Relaxed surfaces of TaC6Hf6Bi2In3 (P-3m1)

Miller indices refer to the conventional cell with roughly a = 3.3 Å, c = 32.9 Å. A slab's termination, or an adsorbate's site, needn't be the most stable one. Unless it was free, the lattice is the bulk crystal's, which may come from another functional.

A (01-17) slab (10 Bi, 30 C, 30 Hf, 15 In and 5 Ta atoms), relaxed in r2SCAN+rVV10 with the first 34 atoms held:
90
Lattice="3.282 0 0 -1.641 38.7666 0 0 0 26.9813" pbc="T T F"
C 0 37.393 11.34
Hf 0 0.295 11.446
C 1.641 1.906 11.587
Bi 1.641 9.339 11.557
Hf 0 3.505 11.734
C 1.641 5.216 11.815
Hf 0 6.697 12.033
In 0 13.864 12.163
In 0 17.195 12.379
In 0 20.527 12.595
Hf 0 27.693 12.724
C 1.641 29.175 12.943
Hf 0 30.885 13.024
Bi 1.641 25.052 13.2
C 1.641 32.485 13.171
Hf 0 34.096 13.311
C 1.641 35.764 13.418
Ta 0 37.308 13.599
C 0 0.086 13.779
Hf 1.641 1.753 13.886
C 0 3.365 14.026
Bi 0 10.797 13.997
Hf 1.641 4.964 14.173
C 0 6.675 14.254
Hf 1.641 8.156 14.473
In 1.641 15.323 14.602
In 1.641 18.654 14.818
In 1.641 21.985 15.034
Hf 1.641 29.152 15.164
C 0 30.633 15.382
Hf 1.641 32.344 15.463
Bi 0 26.511 15.64
C 0 33.943 15.61
Hf 1.641 35.555 15.751
Bi 1.641 22.514 7.122
In -0.003 14.753 7.674
In -0.001 17.987 7.748
Hf 0 25.036 7.696
C 1.641 26.438 7.966
Hf 0 28.133 8.254
C 1.641 29.691 8.287
Hf 0 31.301 8.546
C 1.641 32.966 8.624
Bi 0 7.67 8.893
Ta 0 34.447 8.969
C 1.641 35.992 8.954
Hf 0 37.589 9.138
C 0 0.454 9.152
Hf 1.641 2.016 9.369
C 0 3.701 9.389
Hf 1.641 5.146 9.571
In 1.641 12.723 9.711
In 1.639 16.067 10.027
In 1.639 19.36 10.148
Hf 1.641 26.255 10.25
Bi 0 23.526 10.329
C 0 27.771 10.467
Hf 1.641 29.449 10.628
C 0 31.075 10.734
Hf 1.641 32.639 10.943
C 0 34.324 11.012
Ta 1.641 35.898 11.26
C 0 37.198 15.882
Ta 1.641 38.707 15.943
C 1.641 1.518 16.186
Hf 0 3.206 16.254
C 1.641 4.77 16.462
Hf 0 6.398 16.571
C 1.641 8.078 16.727
Bi 1.642 12.295 16.924
Hf 0 9.588 16.962
In 0.004 16.16 17.296
In 0 19.164 17.409
Hf 0 30.709 17.627
In 0 22.194 17.695
C 1.641 32.152 17.807
Hf 0 33.834 17.83
C 1.641 35.39 18.052
Hf 0 37.02 18.074
Ta 1.641 1.398 18.229
C 1.641 38.617 18.248
Bi 1.641 28.193 18.317
C 0 2.876 18.571
Hf 1.641 4.544 18.651
C 0 6.148 18.911
Hf 1.641 7.709 18.944
C 0 9.391 19.239
In 1.644 14.238 19.319
Hf 1.641 10.785 19.551
Bi 0 12.614 21.504

A (0001) slab (2 Bi, 6 C, 6 Hf, 3 In and 1 Ta atoms), relaxed in r2SCAN+rVV10 with the first 13 atoms held:
18
Lattice="3.282 0 0 -1.641 2.8423 0 0 0 44.6985" pbc="T T F"
Hf 1.641 0.947 12.597
C 0 0 13.894
Hf 0 1.895 15.205
C 1.641 0.947 16.582
Ta 0 0 17.814
C 0 1.895 19.047
Hf 1.641 0.947 20.424
C 0 0 21.735
Hf 0 1.895 23.032
C 1.641 0.947 24.458
Hf 0 0 25.617
Bi 0 1.895 28.129
In 0 1.895 31.702
Bi 1.641 0.947 7.503
Hf 0 0 10.012
C 0 1.895 11.169
In 0 0 34.411
In 1.641 0.947 37.101

A (01-17) slab (10 Bi, 30 C, 30 Hf, 15 In and 5 Ta atoms), relaxed in r2SCAN+rVV10 with the first 41 atoms held:
90
Lattice="3.282 0 0 -1.641 38.7666 0 0 0 29.2049" pbc="T T F"
Hf 0 6.697 11.817
In 0 13.864 11.947
In 0 17.195 12.163
In 0 20.527 12.379
Hf 0 27.693 12.509
C 1.641 29.175 12.727
Hf 0 30.885 12.808
Bi 1.641 25.052 12.984
C 1.641 32.485 12.955
Hf 0 34.096 13.096
C 1.641 35.764 13.202
Ta 0 37.308 13.383
C 0 0.086 13.563
Hf 1.641 1.753 13.67
C 0 3.365 13.81
Bi 0 10.797 13.781
Hf 1.641 4.964 13.958
C 0 6.675 14.039
Hf 1.641 8.156 14.257
In 1.641 15.323 14.387
In 1.641 18.654 14.602
In 1.641 21.985 14.818
Hf 1.641 29.152 14.948
C 0 30.633 15.166
Hf 1.641 32.344 15.247
Bi 0 26.511 15.424
C 0 33.943 15.395
Hf 1.641 35.555 15.535
C 0 37.222 15.642
Ta 0 0 15.822
C 1.641 1.544 16.003
Hf 0 3.212 16.109
C 1.641 4.823 16.25
Bi 1.641 12.256 16.221
Hf 0 6.423 16.397
C 1.641 8.133 16.478
Hf 0 9.614 16.696
In 0 16.781 16.826
In 0 20.113 17.042
In 0 23.444 17.258
Hf 0 30.611 17.387
In 0 17.606 7.858
In 1.641 15.612 9.804
Bi 0 23.778 9.756
In 1.641 19.11 10.124
Hf 1.641 26.346 10.106
C 0 27.777 10.244
Hf 1.641 29.499 10.485
C 0 31.075 10.49
Hf 1.641 32.7 10.745
C 0 34.389 10.801
Bi 1.641 9.187 11.095
Ta 1.641 35.878 11.139
C 0 37.442 11.15
Hf 0 0.3 11.356
C 1.641 1.934 11.373
Hf 0 3.515 11.595
C 1.641 5.218 11.628
C 1.641 32.106 17.627
Hf 0 33.804 17.662
C 1.641 35.41 17.842
Hf 0 37.013 17.907
Bi 1.641 28.029 17.987
C 1.641 38.659 18.085
Ta 1.641 1.406 18.162
C 0 2.979 18.406
Hf 1.641 4.665 18.477
C 0 6.228 18.686
Hf 1.641 7.854 18.791
C 0 9.533 18.952
Bi 0 13.785 19.127
In 1.641 18.146 19.099
Hf 1.641 11.048 19.176
In 1.641 21.632 19.43
Hf 1.641 32.191 19.856
C 0 33.631 20.021
Hf 1.641 35.311 20.04
C 0 36.859 20.249
Hf 1.641 38.477 20.273
Ta 0 2.855 20.449
C 1.641 1.308 20.458
Bi 0 29.695 20.599
C 1.641 4.334 20.795
Hf 0 6 20.873
C 1.641 7.607 21.133
Hf 0 9.164 21.166
In 0 19.565 21.398
C 1.641 10.853 21.452
Hf 0 12.253 21.743
Bi 1.641 14.725 22.46
